Relaxed structures: Bi3Ga on amorphous SiO2

The learned potential PET-MAD made the oxide and the electrode by melting and quenching. DFT then relaxed the atoms toward forces of 0.1 eV/Å.

A periodic stack of oxide and electrode (Bi29Ga10O68Si34), relaxed in r2SCAN:
141
Lattice="10.5 0 0 0 10.5 0 0 0 26.1072" pbc="T T T"
O 1.922 3.326 0.009
Si 5.482 1.201 0.1
Si 2.34 7.431 0.186
O 1.86 5.882 0.307
O 6.618 7.81 0.252
O 4.061 1.876 0.419
Si 5.149 8.557 0.399
O 9.086 8.969 0.419
O 8.391 3.303 0.615
Si 2.862 2.683 1.135
Si 7.999 8.019 1.122
O 6.56 1.49 1.261
O 1.945 8.385 1.44
O 8.815 6.688 1.642
Si 7.909 2.216 1.791
O 1.867 1.714 1.954
O 4.791 8.703 1.959
O 9.008 1.061 2.17
O 3.497 3.76 2.181
O 7.458 8.727 2.461
O 0.105 9.47 2.943
Si 5.948 8.853 3.038
Si 1.683 8.97 2.955
O 7.511 2.901 3.22
Si 9.108 6.309 3.19
Si 9.68 0.244 3.438
Si 1.833 1.33 3.53
O 2.461 10.306 3.515
O 10.297 5.229 3.654
O 5.936 10.297 3.731
Si 3.63 3.732 3.807
O 7.723 5.817 3.884
O 2.269 7.755 3.883
O 5.679 7.631 4.029
O 0.305 1.248 4.089
O 5.12 3.313 4.247
O 2.642 2.513 4.315
O 9.743 7.418 4.269
O 3.312 5.234 4.365
O 8.516 10.341 4.53
Si 6.637 2.901 4.604
Si 2.821 6.673 4.969
Si 6.94 10.45 5.008
Si 10.437 6.137 5.077
O 6.721 1.495 5.435
Si 7.694 5.518 5.497
Si 5.648 7.715 5.634
O 7.216 3.991 5.656
O 1.398 6.292 5.745
O 4.038 7.333 5.896
O 6.371 9.197 5.973
O 9.233 5.652 6.09
O 6.632 6.543 6.197
Bi 4.312 1.274 8.063
Bi 10.145 8.453 8.653
Bi 8.643 0.81 8.972
Ga 6.459 2.605 9.12
Bi 1.485 1.122 9.226
Bi 8.858 4.267 9.303
Bi 7.43 7.078 9.394
Bi 4.774 4.761 9.452
Bi 2.517 7.686 9.491
Bi 5.182 9.367 9.525
Bi 1.627 4.305 9.555
Ga 10.42 8.588 11.387
Ga 5.636 3.287 11.771
Bi 8.447 0.531 12.076
Bi 1.857 0.489 12.25
Bi 5.243 0.285 12.355
Bi 8.506 3.802 12.363
Bi 8.176 7.161 12.375
Bi 1.24 3.883 12.581
Bi 1.837 7.075 12.757
Bi 5.011 7.605 12.775
Ga 3.685 2.842 13.479
Ga 5.356 4.93 13.572
Ga 10.442 9.654 13.966
Ga 5.746 0.31 15.319
Bi 8.24 1.763 15.282
Ga 1.979 8.57 15.317
Bi 8.946 5.706 15.399
Bi 8.23 8.808 15.668
Bi 4.856 8.218 15.829
Ga 1.545 0.536 15.874
Bi 3.849 2.009 16.247
Bi 1.235 4.619 16.34
Bi 4.957 4.969 16.372
Ga 7.519 3.905 16.915
Bi 9.926 0.871 17.583
Bi 1.515 7.354 17.723
Bi 9.078 7.173 18.2
Bi 9.713 3.893 18.646
O 3.405 9.673 19.931
O 3.409 2.022 20.106
O 4.707 4.513 20.122
O 7.922 0.38 20.255
O 5.064 7.269 20.265
O 10.028 9.085 20.448
Si 3.03 0.575 20.74
O 5.88 2.222 20.679
Si 4.579 8.788 20.683
O 5.69 9.99 20.748
Si 4.475 3.046 20.819
O 1.422 0.525 20.9
Si 6.573 0.829 21.064
Si 4.99 5.823 21.082
Si 8.679 9.746 21.138
Si 0.459 9.917 21.543
O 7.627 8.684 21.781
O 6.3 5.372 22.013
O 3.718 5.882 22.106
O 9.62 0.05 22.25
O 3.788 0.563 22.208
O 4.016 8.516 22.184
O 3.944 3.339 22.346
O 7.125 1.058 22.585
O 1.25 8.994 22.591
Si 3.659 4.699 23.226
Si 4.181 9.789 23.167
Si 7.018 8.568 23.304
O 5.763 9.616 23.593
Si 6.375 5.564 23.675
O 6.364 7.174 23.706
O 2.242 4.75 24.01
Si 7.484 1.56 24.079
O 8.488 2.829 24.068
O 8.402 8.706 24.12
O 4.96 4.933 24.212
Si 1.508 9.231 24.174
O 3.019 9.856 24.313
O 7.612 5.075 24.645
O 6.062 1.838 24.824
O 0.248 10.06 24.783
O 1.521 7.84 24.957
O 8.277 0.538 25.058
Si 9.188 9.72 25.1
Si 8.71 3.961 25.22
O 10.254 4.551 25.208
Si 1.391 4.665 25.416
O 3.935 7.646 25.931
O 5.271 10.1 26.035

A periodic stack of oxide and electrode (Bi29Ga10O68Si34), relaxed in r2SCAN:
141
Lattice="10.5 0 0 0 10.5 0 0 0 27.4375" pbc="T T T"
O 1.472 6.654 0.102
O 3.679 0.761 0.223
O 2.718 4.343 0.744
O 5.329 9.322 0.99
Si 6.726 8.536 1.13
O 10.075 8.311 1.212
Si 0.56 7.04 1.396
O 7.871 9.613 1.488
Si 4.28 10.452 1.458
O 10.221 5.667 1.638
O 1.732 2.091 2.042
O 10.101 0.346 2.094
Si 9.331 9.422 2.148
O 3.023 9.64 2.086
Si 2.479 3.556 2.165
O 6.57 7.388 2.298
O 5.011 1.058 2.394
O 9.938 3.066 2.526
Si 0.292 1.672 2.722
O 1.481 7.51 2.66
Si 10.417 4.594 2.842
O 3.855 3.312 2.971
O 4.014 7.329 3.003
O 1.523 4.48 3.098
Si 2.771 8.38 3.069
Si 5.502 7.717 3.469
Si 4.601 2.026 3.615
O 9.083 8.852 3.658
O 5.621 9.353 3.785
O 9.7 5.331 4.055
O 0.542 1.223 4.279
O 5.861 2.644 4.449
O 2.661 9.058 4.538
O 3.679 1.145 4.614
O 8.588 2.669 4.718
O 7.31 4.924 5.097
O 5.769 7.381 5.062
Si 7.122 3.286 5.179
Si 8.87 8.737 5.268
Si 8.829 5.538 5.383
Si 5.877 9.019 5.388
Si 3.244 10.304 5.42
O 8.902 7.145 5.712
Si 0.419 0.586 5.77
O 7.416 9.339 5.79
O 10.021 9.72 5.884
O 4.623 9.731 6.168
O 1.936 0.256 6.304
Si 9.101 2.888 6.292
O 9.526 4.476 6.462
O 10.191 1.765 6.682
O 7.489 2.853 6.767
Bi 4.841 2.313 8.266
Bi 2.091 4.347 8.567
Bi 5.754 6.703 8.842
Bi 10.054 6.082 9.68
Ga 6.815 0.605 9.778
Ga 1.84 1.876 9.88
Bi 9.81 0.613 9.977
Ga 6.096 4.15 9.954
Bi 3.985 0.051 10.103
Ga 3.739 5.581 10.403
Bi 7.683 8.271 10.483
Bi 8.778 3.552 10.802
Bi 2.503 7.909 11.636
Ga 4.531 3.651 12.09
Bi 1.712 3.208 12.324
Ga 0.592 5.85 12.312
Bi 5.771 1.198 12.539
Bi 10.44 9.663 12.657
Bi 5.273 8.37 13.06
Bi 8.651 2.495 13.892
Bi 5.679 5.408 13.911
Ga 1.116 1.247 14.199
Bi 8.975 5.683 14.205
Bi 8.114 8.966 15.126
Bi 2.583 5.153 15.219
Bi 1.934 8.204 15.294
Bi 4.051 1.556 15.415
Ga 4.68 9.243 15.639
Bi 7.154 1.458 16.387
Bi 0.249 1.506 16.87
Bi 10.027 4.666 16.945
Bi 6.518 5.013 16.894
Bi 10.17 8.887 17.352
Bi 6.428 8.08 17.52
Ga 3.271 8.938 17.847
Ga 1.206 6.566 17.91
Bi 3.561 4.491 18.003
Bi 3.068 1.221 18.237
Bi 3.176 7.018 19.694
O 0.211 3.637 20.243
O 6.068 6.156 21.233
O 4.933 1.394 21.316
O 2.452 2.642 21.259
O 8.536 4.777 21.304
O 0.355 1.045 21.408
Si 0.847 2.593 21.38
Si 10.139 4.614 21.462
O 0.088 8.785 21.457
O 4.632 4.03 21.833
O 0.232 6.104 21.786
Si 3.927 2.599 21.874
Si 7.538 5.892 21.939
O 8.411 7.247 22.053
Si 10.019 7.483 22.269
Si 0.251 10.191 22.299
Si 5.318 5.333 22.478
O 0.233 3.555 22.581
Si 4.932 0.724 22.823
O 4.214 9.776 22.936
O 6.785 5.194 23.248
O 1.581 10.049 23.221
O 9.383 10.21 23.207
O 3.893 1.914 23.369
O 4.217 5.996 23.431
O 6.323 0.791 23.64
O 10.181 7.859 23.869
Si 2.936 9.539 23.941
O 2.853 7.983 24.373
Si 9.251 9.101 24.42
O 0.007 2.03 24.75
O 7.807 8.409 24.669
Si 3.899 6.813 24.796
Si 6.436 0.916 25.271
O 5.299 7.498 25.259
O 3.243 10.394 25.264
O 7.919 1.47 25.663
Si 6.567 8.384 25.717
O 9.688 10.027 25.702
Si 9.525 1.168 25.784
O 5.152 1.77 25.792
O 3.25 5.798 25.896
O 6.182 9.944 25.887
O 2.444 2.265 25.977
Si 0.886 2.689 26.008
Si 3.644 1.198 26.129
O 0.986 4.306 26.23
Si 2.114 5.267 26.957
O 10.347 1.873 27.054
O 7.048 7.819 27.155

A periodic stack of oxide and electrode (Bi29Ga10O68Si34), relaxed in r2SCAN:
141
Lattice="10.5 0 0 0 10.5 0 0 0 27.7771" pbc="T T T"
Si 2.503 5.409 0.216
O 0.234 2.113 0.512
Si 1.22 9.602 0.513
O 0.938 5.563 0.657
Si 10.402 6.82 0.682
O 0.738 8.155 0.992
O 3.353 4.606 1.362
O 5.808 8.382 1.398
Si 3.489 2.977 1.521
O 1.285 0.084 1.789
O 9.249 6.737 1.802
Si 0.816 1.63 1.965
O 4.766 2.349 2.271
O 2.136 2.503 2.285
O 6.53 0.283 2.492
Si 6.315 9.162 2.724
O 10.165 1.75 3.1
Si 5.812 1.568 3.219
O 7.749 8.488 3.204
Si 8.894 7.308 3.273
O 5.018 9.014 3.718
O 6.777 2.734 3.812
O 10.341 7.641 4.009
O 8.284 6.055 4.085
O 2.668 0.064 4.541
O 5.113 0.902 4.529
O 9.947 3.93 4.503
Si 9.959 2.305 4.621
O 4.122 4.301 4.636
Si 4.224 10.047 4.71
O 1.828 5.751 4.85
Si 9.042 5.112 5.157
Si 0.719 6.922 5.21
O 0.72 1.746 5.442
O 8.543 1.934 5.409
Si 7.213 2.937 5.376
Si 3.281 5.427 5.529
Si 2.094 0.97 5.812
O 7.815 4.361 5.902
O 3.901 6.852 5.936
Si 4.258 3.3 5.974
O 10.046 6.074 6.019
O 1.582 8.051 5.985
O 3.284 2.047 6.075
O 4.148 9.334 6.163
O 5.818 2.862 6.254
Si 3.123 8.131 6.658
O 3.491 4.465 6.885
O 1.89 0.143 7.157
Bi 9.478 8.212 8.552
Ga 2.354 0.445 8.932
Ga 2.885 8.004 9.064
Bi 6.26 8.101 9.196
Bi 5.216 0.713 9.483
Bi 1 2.905 9.531
Bi 7.747 4.848 9.587
Bi 4.789 3.982 9.734
Bi 8.558 1.789 9.776
Bi 0.795 6.203 9.95
Bi 0.761 9.454 10.616
Ga 4.281 6.706 10.67
Bi 7.69 8.661 11.893
Ga 5.635 0.295 12.208
Bi 2.404 3.227 12.228
Ga 5.458 4.093 12.427
Bi 8.285 5.468 12.568
Bi 7.986 2.172 12.761
Ga 3.963 6.306 13.152
Bi 1.082 5.614 13.656
Bi 2.134 8.774 13.872
Bi 1.24 1.28 14.237
Bi 4.598 1.746 14.348
Bi 5.565 8.525 14.361
Ga 6.112 5.456 14.5
Bi 9.507 8.383 14.623
Ga 8.879 0.557 14.748
Bi 3.944 4.761 16.468
Ga 2.221 9.195 16.618
Bi 7.934 4.647 16.669
Bi 0.753 4.87 16.77
Bi 5.12 0.274 17.041
Bi 7.379 7.752 17.146
Bi 1.133 1.287 17.324
Bi 8.167 1.254 17.284
Ga 9.791 9.184 17.385
Bi 1.22 7.407 18.373
Bi 3.868 2.566 18.536
Bi 5.799 5.273 18.755
O 7.53 1.45 20.71
O 9.903 2.48 21.211
O 9.96 10.309 21.243
Si 9.017 1.136 21.437
O 10.482 7.566 21.574
O 0.576 4.882 21.832
O 5.634 0.117 21.994
Si 6.757 1.284 22.179
Si 10.213 9.031 22.264
Si 10.375 3.501 22.37
Si 0.57 6.366 22.526
O 8.236 0.992 22.883
O 2.051 6.863 22.995
O 8.805 8.861 23.012
O 3.704 8.957 23.024
O 6.073 2.363 23.206
O 1.025 9.251 23.242
O 0.857 2.625 23.331
O 9.117 3.959 23.32
Si 4.986 9.889 23.314
Si 2.337 8.331 23.656
O 10.131 6.27 23.862
O 6.254 9.08 23.906
O 4.522 0.582 24.323
Si 7.833 8.98 24.274
Si 5.414 1.915 24.647
Si 9.537 4.929 24.574
Si 0.769 2.698 24.953
O 7.962 7.623 25.084
O 8.296 10.192 25.223
O 4.571 3.113 25.314
O 0.284 4.206 25.324
O 2.55 8.165 25.258
O 10.2 1.712 25.624
O 2.177 2.272 25.572
O 8.341 5.203 25.626
O 6.468 1.473 25.781
Si 3.317 3.099 26.34
Si 8.217 6.673 26.327
Si 7.473 0.396 26.418
O 2.759 4.584 26.618
O 4.841 8.3 26.609
Si 3.244 8.191 26.731
O 9.646 6.941 27.035
Si 10.034 1.199 27.143
O 0.15 10.205 27.238
O 6.848 9.695 27.27
O 8.452 1.182 27.423
O 6.998 6.952 27.352
O 3.017 6.886 27.649
Si 6.118 8.306 27.598
O 2.655 9.454 27.556
O 3.61 2.4 27.77

A periodic stack of oxide and electrode (Bi29Ga10O68Si34), relaxed in r2SCAN:
141
Lattice="10.5 0 0 0 10.5 0 0 0 26.778" pbc="T T T"
Si 7.798 4.24 0.248
O 6.517 5.227 0.21
Si 4.983 5.654 0.521
O 0.549 3.048 0.704
O 9.163 4.98 0.705
O 3.104 2.297 0.793
O 9.081 9.759 1.105
O 7.59 3.034 1.318
O 1.169 5.555 1.293
O 4.851 7.051 1.34
Si 0.012 4.42 1.393
Si 3.833 8.308 1.351
O 4.358 4.521 1.482
Si 3.98 3.029 1.928
O 2.395 7.836 1.921
O 5.322 2.151 2.115
O 10.233 7.603 2.052
Si 1.163 6.863 2.259
O 4.438 9.484 2.274
Si 9.573 9.016 2.455
Si 6.805 2.538 2.646
O 10.226 4.218 2.986
O 3.053 3.156 3.245
O 0.233 9.744 3.322
O 7.655 1.361 3.417
O 8.245 8.941 3.373
O 6.582 3.697 3.778
O 1.177 6.295 3.79
O 7.478 6.426 3.76
Si 4.718 9.665 3.84
O 0.922 1.624 3.889
O 5.148 0.674 4.259
Si 0.323 5 4.291
Si 7.307 7.99 4.254
O 5.816 8.574 4.312
Si 2.048 2.676 4.402
Si 0.389 0.252 4.573
O 3.323 9.536 4.654
Si 8.092 1.197 5.003
O 1.313 3.966 5.056
O 9.444 0.415 5.236
O 9.594 5.47 5.238
Si 8.087 6.041 5.259
Si 6.815 3.561 5.387
O 2.905 1.81 5.461
O 8.191 2.712 5.579
Si 2.932 0.193 5.751
Si 5.471 1.053 5.826
O 7.926 7.608 5.755
O 1.342 10.33 5.842
O 6.978 0.447 5.947
O 5.602 2.669 6.03
O 7.068 5.022 6.012
O 4.316 0.268 6.693
Bi 9.734 4.494 8.921
Bi 0.329 7.504 9.038
Bi 3.551 7.357 9.137
Bi 7.826 8.712 9.058
Bi 9.32 1.029 9.251
Ga 5.051 9.651 9.437
Bi 2.499 0.564 9.483
Bi 3.595 4.023 10.057
Ga 5.058 1.536 10.639
Ga 0.81 3.417 11.049
Ga 7.431 0.573 11.236
Bi 7.665 4.485 11.179
Bi 0.424 0.678 11.87
Bi 7.527 7.591 11.887
Bi 0.536 7.75 12.014
Bi 4.184 7.727 12.083
Ga 10.059 5.074 12.486
Ga 2.212 5.236 12.524
Ga 4.915 4.636 12.645
Bi 3.706 0.42 12.822
Ga 7.68 0.303 13.735
Bi 5.537 2.462 14.702
Bi 9.304 2.345 14.876
Bi 2.121 2.473 14.957
Bi 9.012 5.66 15.04
Bi 5.554 9.234 15.036
Bi 9.348 8.911 15.161
Bi 5.553 5.866 15.324
Bi 2.324 5.578 15.395
Bi 2.124 9.115 15.4
Ga 7.222 3.932 16.87
Bi 5.609 0.439 17.605
Bi 2.423 1.011 17.562
Bi 8.696 1.368 17.716
Bi 10.477 5.486 17.726
Ga 0.17 9.953 18.003
Bi 5.443 7.818 18.117
Bi 8.655 8.035 18.099
Bi 2.098 7.816 18.211
O 5.178 4.225 19.793
O 2.866 2.494 20.741
O 7.726 3.461 20.812
Si 3.958 3.766 20.84
O 0.067 3.476 20.878
Si 6.305 4.258 21.044
O 2.646 4.789 21.019
O 9.258 1.264 21.316
Si 1.647 3.487 21.343
O 0.19 9.368 21.403
Si 9.124 2.885 21.468
O 6.672 5.767 21.543
O 8.872 7.211 21.675
O 5.121 3.622 22.037
Si 9.99 0.147 22.217
Si 9.848 8.305 22.352
Si 7.631 6.593 22.552
O 1.557 3.243 22.941
O 8.946 3.167 23.05
O 9.014 9.588 23.028
O 0.474 0.846 23.296
O 6.99 7.87 23.311
O 0.204 7.515 23.474
O 8.171 5.598 23.7
O 2.476 5.464 23.761
Si 1.501 4.251 24.186
Si 8.919 4.271 24.228
O 3.596 7.734 24.272
O 5.328 9.726 24.412
O 10.465 4.631 24.544
Si 6.652 8.736 24.634
Si 0.74 0.38 24.832
O 1.393 9.408 24.806
Si 2.988 6.404 24.954
Si 0.653 7.975 24.973
Si 4.468 8.637 25.282
O 8.117 3.707 25.515
O 7.694 9.531 25.537
O 2.179 3.758 25.555
O 9.853 0.36 25.651
O 1.705 1.313 25.677
O 1.621 6.912 25.689
O 5.823 7.756 25.655
O 9.865 8.193 25.916
O 4.041 5.746 25.976
Si 9.105 9.582 26.281
Si 1.857 2.6 26.62
O 3.674 8.963 26.646

A periodic stack of oxide and electrode (Bi29Ga10O68Si34), relaxed in r2SCAN:
141
Lattice="10.5 0 0 0 10.5 0 0 0 27.2749" pbc="T T T"
O 5.831 5.049 0.051
Si 0.859 6.713 0.214
O 1.495 2.426 0.41
Si 0.558 3.768 0.585
O 4.717 8.661 0.626
O 7.485 10.229 0.725
O 1.092 5.254 0.898
O 1.025 10.358 0.92
O 0.4 7.805 1.329
Si 5.748 5.754 1.488
O 6.995 6.86 1.635
O 4.259 6.359 1.707
O 9.986 3.519 1.789
Si 4.088 7.975 1.936
Si 1.119 9.119 1.97
Si 7.624 0.233 2.226
O 2.632 8.604 2.235
O 6.509 1.459 2.255
O 9.12 0.794 2.525
O 6.331 4.934 2.815
Si 7.472 6.136 3.049
O 8.998 5.62 3.102
Si 9.791 4.215 3.243
O 4.98 8.272 3.221
O 7.349 9.536 3.307
O 0.438 9.658 3.359
Si 5.697 1.712 3.606
Si 10.209 0.58 3.724
O 0.907 1.704 3.899
O 4.337 2.538 3.941
O 0.752 4.323 3.983
O 5.276 0.23 4.11
Si 6.3 8.531 4.086
O 8.917 3.279 4.223
O 7.152 7.143 4.271
O 6.758 2.244 4.693
Si 1.105 3.013 4.896
O 9.328 0.798 5.104
Si 3.902 2.361 5.537
Si 9.117 2.369 5.57
O 2.523 3.139 5.636
O 5.687 8.866 5.604
Si 5.172 10.4 5.706
O 3.785 0.762 6.005
O 0.055 2.867 6.131
Si 6.521 2.203 6.301
O 5.099 2.992 6.492
O 6.264 0.64 6.67
O 8.011 2.644 6.75
Bi 2.62 3.85 9.422
Bi 9.23 5.997 9.598
Bi 3.963 7.109 9.578
Bi 6.479 4.794 9.783
Bi 7.801 8.859 9.763
Bi 6.964 1.711 9.925
Bi 10.215 2.504 9.88
Ga 10.395 10.206 9.973
Bi 3.734 1.146 10.072
Ga 2.128 9.105 10.212
Ga 5.739 7.863 11.689
Bi 2.991 5.418 12.034
Bi 10.141 5.599 12.478
Bi 10.15 9.23 12.728
Bi 6.413 5.135 12.806
Bi 7.217 1.889 12.912
Bi 3.252 9.163 12.935
Bi 3.185 1.747 12.97
Bi 10.439 2.029 13.001
Ga 7.099 9.553 12.989
Ga 8.095 7.248 13.604
Ga 1.267 8.929 14.949
Ga 5.305 1.812 15.017
Ga 5.389 9.589 15.392
Bi 4.336 6.746 15.468
Bi 0.878 6.398 16.038
Bi 0.426 3.111 16.166
Bi 7.631 3.13 16.422
Bi 3.622 3.521 16.357
Bi 8.379 7.104 16.368
Bi 7.882 10.156 16.627
Bi 0.684 0.136 16.941
Ga 3.68 0.247 16.882
Ga 6.301 5.549 17.123
Bi 2.956 7.849 17.938
Bi 5.762 9.98 18.838
Bi 6.841 2.341 19.284
Bi 4.147 3.527 19.353
Bi 5.287 6.441 19.487
O 8.884 4.946 20.071
O 0.801 3.501 20.432
O 0.799 6.232 20.407
Si 10.433 4.857 20.681
O 2.01 1.073 21.379
O 2.045 8.711 21.432
Si 8.311 5.257 21.619
Si 1.485 7.14 21.622
Si 1.119 2.447 21.659
O 8.197 6.864 21.786
O 9.169 9.292 21.757
O 10.13 1.714 21.873
O 2.632 6.097 22.146
O 6.994 4.522 22.199
O 9.787 4.796 22.23
Si 1.925 10.163 22.246
Si 9.624 0.237 22.424
O 0.257 7.344 22.634
Si 9.223 7.856 22.563
O 1.911 3.478 22.747
O 4.431 4.261 23.025
Si 2.878 4.794 23.119
O 0.519 10.224 23.101
O 8.232 0.547 23.164
Si 5.998 3.986 23.392
O 2.997 10.345 23.443
O 6.347 2.4 23.634
O 8.792 7.758 24.116
Si 7.636 1.597 24.214
O 8.852 2.636 24.541
O 2.636 5.54 24.584
O 2.122 8.323 24.741
O 6.337 4.74 24.769
Si 2.584 9.896 24.953
Si 2.844 6.974 25.349
O 4.423 7.334 25.515
O 7.381 0.762 25.581
O 1.555 0.416 25.721
Si 8.955 7.434 25.69
O 3.939 9.924 25.821
O 6.389 8.94 25.928
Si 9.188 2.862 26.104
O 7.868 6.307 26.134
Si 7.013 4.936 26.218
O 10.352 6.806 26.227
Si 4.865 8.692 26.303
O 8.878 8.941 26.313
O 10.367 3.92 26.39
Si 7.576 9.895 26.448
O 9.798 1.453 26.739
O 7.849 3.603 26.679
O 2.329 6.981 26.884
Si 0.864 1.017 27.078

A periodic stack of oxide and electrode (Bi29Ga10O68Si34), relaxed in r2SCAN:
141
Lattice="10.5 0 0 0 10.5 0 0 0 25.279" pbc="T T T"
Si 6.396 5.201 0.255
O 8.786 2.97 0.443
Si 3.649 6.327 0.39
O 2.781 4.993 0.768
O 5.157 6.017 0.835
O 5.187 10.188 0.841
Si 3.841 0.63 0.874
Si 0.152 7.493 0.896
O 7.774 10.356 0.916
O 0.426 5.901 0.995
O 9.035 7.665 0.952
O 0.724 3.222 1.243
O 3.207 7.643 1.186
O 2.559 10.212 1.211
O 7.587 5.364 1.347
Si 1.372 4.706 1.513
Si 9.735 2.721 1.732
O 3.946 1.782 2.025
Si 8.206 6.715 1.971
Si 2.477 8.814 2.004
O 0.916 8.343 2.069
O 9.594 1.156 2.249
Si 8.1 0.46 2.378
O 7.147 1.736 2.632
O 7.001 7.549 2.647
O 9.255 3.693 2.93
O 1.481 4.745 3.131
O 9.338 6.431 3.08
O 5.451 3.597 3.366
O 3.263 9.141 3.406
Si 4.259 2.427 3.495
O 7.754 9.877 3.561
O 3.249 6.643 3.822
Si 6.559 2.49 3.934
Si 7.112 8.422 4.004
O 2.885 2.829 4.252
Si 3.942 8.047 4.41
O 5.295 1.526 4.453
Si 1.678 3.89 4.497
Si 9.241 3.713 4.553
O 5.551 8.355 4.584
Si 9.466 6.664 4.667
O 7.82 2.917 4.888
O 0.264 3.168 4.924
O 0.532 7.077 4.972
O 8.252 7.742 4.997
Si 2.118 6.612 5.073
O 9.125 5.179 5.242
O 2.084 5.056 5.578
O 3.023 7.83 5.801
Ga 6.855 4.856 8.286
Bi 5.472 10.393 8.306
Bi 2.245 0.374 8.457
Bi 9.029 2.998 8.534
Bi 4.884 3.018 8.702
Bi 8.749 7.043 8.679
Ga 0.488 8.896 8.678
Bi 1.628 3.496 8.807
Bi 2.04 6.628 8.825
Bi 5.21 7.219 8.864
Bi 8.628 10.431 9.067
Ga 8.634 4.914 10.449
Ga 6.128 4.936 10.937
Ga 2.594 10.101 11.092
Bi 5.311 10.384 11.297
Bi 2.023 7.373 11.813
Ga 9.099 9.997 11.799
Bi 1.639 3.903 11.862
Bi 4.6 3.026 12.08
Bi 5.19 7.277 12.131
Bi 0.891 0.984 12.578
Bi 8.464 7.502 12.948
Bi 8.664 3.809 12.968
Bi 7.446 1.03 13.386
Ga 0.466 6.642 14.015
Bi 4.127 0.549 14.576
Ga 3.644 7.597 14.92
Bi 4.502 4.611 15.208
Ga 7.373 4.392 15.403
Bi 1.13 1.382 15.616
Bi 0.808 4.633 15.851
Bi 1.044 8.751 15.892
Bi 8.237 8.604 15.963
Ga 5.446 8.817 16.031
Bi 8.287 1.586 16.237
Bi 5.133 1.927 16.872
Bi 8.704 5.738 17.193
Bi 3.116 5.298 17.791
Bi 3.231 8.296 17.913
O 7.326 10.217 19.444
O 9.212 1.593 19.723
O 1.585 1.914 19.89
O 6.469 7.385 19.89
O 6.765 2.394 20.172
O 4.207 2.64 20.161
Si 7.749 1.106 20.284
Si 6.862 8.901 20.336
O 1.171 5.785 20.436
Si 0.065 1.97 20.531
O 5.657 4.851 20.573
Si 2.849 2.21 20.918
Si 5.554 3.24 20.853
O 10.384 3.489 21.145
Si 6.295 6.254 21.119
O 5.811 9.605 21.416
Si 1.102 4.505 21.514
O 8.011 8.717 21.522
O 0.157 0.817 21.639
O 2.387 3.546 21.73
Si 1.42 6.825 21.709
O 2.921 7.38 21.655
O 7.73 5.811 21.762
O 7.752 0.739 21.899
O 3.19 0.995 21.94
O 0.474 8.083 22.057
O 5.378 7.031 22.224
Si 7.144 9.802 22.416
O 5.399 2.991 22.469
O 1.144 5.573 22.767
Si 3.996 7.647 22.836
Si 0.101 0.62 23.218
O 7.775 2.993 23.293
Si 8.294 5.892 23.287
O 3.824 9.227 23.287
Si 3.09 0.193 23.35
O 8.971 7.305 23.532
Si 10.172 8.333 23.453
O 9.608 9.869 23.548
O 1.522 0.053 23.701
O 10.231 2.072 23.83
Si 6.273 2.771 23.814
O 9.379 4.757 23.777
O 6.814 9.434 23.948
O 3.623 6.702 24.098
Si 9.111 3.199 24.153
O 6.966 5.868 24.191
O 6.27 1.305 24.434
O 3.643 1.103 24.601
O 0.638 8.049 24.731
O 5.905 3.727 25.075
Si 6.509 10.425 25.206
